Relaxed surfaces of Dy4Cu3Ga (Im-3m)

Miller indices refer to the conventional cell with roughly a = 6.9 Å. A slab's termination, or an adsorbate's site, needn't be the most stable one. Unless it was free, the lattice is the bulk crystal's, which may come from another functional.

A (110) slab (9 Cu, 12 Dy and 3 Ga atoms), relaxed in r2SCAN with the first 8 atoms held:
24
Lattice="6.0212 0 0 -2.0071 5.6768 0 0 0 27.6307" pbc="T T F"
Ga 0 0 12.586
Dy 3.011 0 12.586
Dy -1.004 2.838 12.586
Cu 2.007 2.838 12.586
Dy 1.004 1.419 15.044
Cu 4.014 1.419 15.044
Cu 0 4.258 15.044
Dy 3.011 4.258 15.044
Ga 2.007 2.838 7.542
Dy 3.011 0 7.694
Dy -1.004 2.838 7.694
Cu 0 0 8.044
Cu 4.081 1.372 10.03
Cu -0.067 4.305 10.03
Dy 1.021 1.444 10.163
Dy 2.993 4.233 10.163
Dy 3.011 0 17.455
Dy -1.004 2.838 17.455
Ga 2.007 2.838 17.597
Cu 0 0 17.768
Cu 4.022 1.414 19.649
Cu -0.008 4.263 19.649
Dy 1.007 1.423 19.995
Dy 3.008 4.253 19.995

A (211) slab (12 Cu, 16 Dy and 4 Ga atoms), relaxed in r2SCAN with the first 12 atoms held:
32
Lattice="6.0212 0 0 0 9.8326 0 0 0 26.6937" pbc="T T F"
Cu 0 0 11.928
Dy 3.011 0 11.928
Ga 0 4.916 11.928
Dy 3.011 4.916 11.928
Dy 1.004 2.458 13.347
Cu 4.014 2.458 13.347
Dy 1.004 7.374 13.347
Cu 4.014 7.374 13.347
Ga 2.007 0 14.766
Dy 5.018 0 14.766
Cu 2.007 4.916 14.766
Dy 5.018 4.916 14.766
Dy 3.332 2.531 7.701
Cu 0.346 2.4 8.168
Ga 4.225 0.114 8.965
Dy 1.127 4.983 9.106
Dy 1.212 9.665 9.084
Cu 4.139 4.636 9.388
Cu 2.191 2.452 10.223
Dy 4.8 7.37 10.402
Dy 5.186 2.392 10.595
Cu 1.784 7.324 10.704
Cu 0.223 2.408 15.99
Dy 2.843 7.309 16.098
Dy 3.228 2.453 16.291
Cu 5.838 7.368 16.47
Cu 3.889 9.552 17.305
Dy 0.88 0.067 17.587
Dy 0.796 4.748 17.61
Ga 3.803 5.03 17.729
Cu 1.661 7.316 18.526
Dy 4.696 7.447 18.993

A (321) slab (18 Cu, 24 Dy and 6 Ga atoms), relaxed in r2SCAN with the first 16 atoms held:
48
Lattice="6.0212 0 0 -2.0071 15.0195 0 0 0 25.56" pbc="T T F"
Dy 1.004 3.755 11.386
Cu 4.014 3.755 11.386
Cu 0 11.265 11.386
Dy 3.011 11.265 11.386
Cu 2.007 1.073 12.315
Dy 5.018 1.073 12.315
Dy 1.004 8.583 12.315
Ga 4.014 8.583 12.315
Cu 2.007 5.901 13.245
Dy 5.018 5.901 13.245
Dy 1.004 13.41 13.245
Cu 4.014 13.41 13.245
Ga 0 3.218 14.174
Dy 3.011 3.218 14.174
Dy -1.004 10.728 14.174
Cu 2.007 10.728 14.174
Dy 1.231 7.142 7.748
Dy 3.325 14.586 7.759
Cu 4.22 6.682 8.09
Cu 0.312 14.233 8.09
Ga 2.261 4.485 8.412
Dy 5.259 4.131 8.603
Dy 1.179 11.659 8.606
Cu 4.169 12.05 8.88
Dy 2.829 1.673 9.392
Dy -1.153 9.147 9.438
Cu -0.196 1.483 9.722
Cu 1.832 9.028 9.729
Cu 0.093 6.512 10.243
Ga 2.131 13.992 10.352
Dy 3.083 6.383 10.538
Dy -0.873 13.939 10.585
Dy 0.895 0.493 15.012
Dy 2.902 8.027 15.049
Cu 3.866 0.488 15.39
Cu -0.103 7.915 15.39
Cu 4.246 5.41 15.84
Dy 3.027 12.809 16.08
Dy 1.196 5.307 16.15
Ga 0.019 12.939 16.154
Cu 1.859 2.438 16.664
Cu 3.842 9.912 16.692
Dy 4.859 2.788 16.949
Dy 0.785 10.196 16.949
Cu 5.774 0.204 17.457
Ga 1.752 7.658 17.836
Dy 2.759 0.043 17.896
Dy 4.743 7.317 17.852

A (111) slab (18 Cu, 24 Dy and 6 Ga atoms), relaxed in r2SCAN with the first 20 atoms held:
48
Lattice="9.8326 0 0 4.9163 8.5153 0 0 0 27.3824" pbc="T T F"
Cu 2.458 1.419 11.684
Cu 7.374 1.419 11.684
Cu 4.916 5.677 11.684
Ga 9.833 5.677 11.684
Dy 4.916 2.838 12.688
Dy 9.833 2.838 12.688
Dy 7.374 7.096 12.688
Dy 12.291 7.096 12.688
Ga 0 0 13.691
Cu 4.916 0 13.691
Cu 2.458 4.258 13.691
Cu 7.374 4.258 13.691
Dy 2.458 1.419 14.695
Dy 7.374 1.419 14.695
Dy 4.916 5.677 14.695
Dy 9.833 5.677 14.695
Ga 4.916 2.838 15.698
Cu 9.833 2.838 15.698
Cu 7.374 7.096 15.698
Cu 12.291 7.096 15.698
Ga 0.04 0.023 7.77
Cu 7.318 4.225 8.198
Dy 7.414 1.336 8.658
Dy 2.406 1.389 8.716
Dy 4.864 5.753 8.658
Dy 9.796 5.656 8.756
Ga 4.926 2.844 9.403
Cu 9.772 2.803 9.65
Cu 7.314 7.061 9.65
Cu 12.276 7.088 9.812
Dy 0.001 0 10.708
Dy 4.897 0.06 10.72
Dy 2.5 4.211 10.72
Dy 7.327 4.23 10.774
Dy 12.212 4.296 16.625
Dy 9.827 8.428 16.625
Dy 14.739 8.51 16.622
Dy 7.453 4.303 16.701
Cu 2.508 1.448 17.649
Cu 7.291 1.427 17.566
Cu 4.881 5.601 17.566
Ga 9.847 5.685 18.204
Dy 9.831 2.696 18.62
Dy 7.25 7.166 18.62
Dy 4.86 2.806 18.682
Dy 12.431 7.177 18.679
Cu 12.143 4.323 19.205
Cu 9.815 8.354 19.205
